Relaxed crystal structures

LuBi(BO3)2 (P21), relaxed in r2SCAN:
{"group": "P2_1", "cell": {"a": 7.826, "b": 4.981, "c": 6.262, "beta": 108.39}, "sites": [["Bi", "2a", 0.1578, 0.29, 0.2565], ["Lu", "2a", 0.6322, 0.285, 0.2035], ["B", "2a", 0.1161, 0.3066, 0.7485], ["B", "2a", 0.6215, 0.264, 0.7489], ["O", "2a", 0.0236, 0.1752, 0.8748], ["O", "2a", 0.0946, 0.5811, 0.7126], ["O", "2a", 0.2344, 0.1749, 0.6665], ["O", "2a", 0.6584, 0.228, 0.555], ["O", "2a", 0.6102, 0.5077, 0.8464], ["O", "2a", 0.6157, 0.0429, 0.8822]]}

LuBi(BO3)2 (P312), relaxed in r2SCAN:
{"group": "P312", "cell": {"a": 4.984, "c": 5.674}, "sites": [["Lu", "1a", 0, 0, 0], ["Bi", "1d", "1/3", "2/3", 0.5], ["B", "2i", "2/3", "1/3", 0.2428], ["O", "6l", 0.3804, 0.0683, 0.7573]]}

LuBi(BO3)2 (Pmn21), relaxed in r2SCAN:
{"group": "Pmn2_1", "cell": {"a": 5.017, "b": 5.661, "c": 7.755}, "sites": [["Lu", "2a", 0, 0.5116, 0.415], ["Bi", "2a", 0, 0.0047, 0.0938], ["B", "2a", 0, 0.6633, 0.7728], ["B", "2a", 0, 0.1868, 0.7343], ["O", "2a", 0, 0.6453, 0.9474], ["O", "4b", 0.2352, 0.6551, 0.6832], ["O", "2a", 0, 0.1715, 0.5593], ["O", "4b", 0.2361, 0.1811, 0.8245]]}

PbHf(BO3)2 (P21), relaxed in r2SCAN:
{"group": "P2_1", "cell": {"a": 7.683, "b": 5.144, "c": 6.159, "beta": 106.66}, "sites": [["Pb", "2a", 0.118, 0.29, 0.2593], ["Hf", "2a", 0.621, 0.2787, 0.1924], ["B", "2a", 0.1072, 0.2798, 0.7654], ["B", "2a", 0.6006, 0.277, 0.7297], ["O", "2a", -0.0286, 0.2704, 0.8673], ["O", "2a", 0.168, 0.5157, 0.7107], ["O", "2a", 0.1759, 0.0515, 0.7076], ["O", "2a", 0.6103, 0.2757, 0.5175], ["O", "2a", 0.593, 0.4972, 0.8589], ["O", "2a", 0.5967, 0.0556, 0.8597]]}
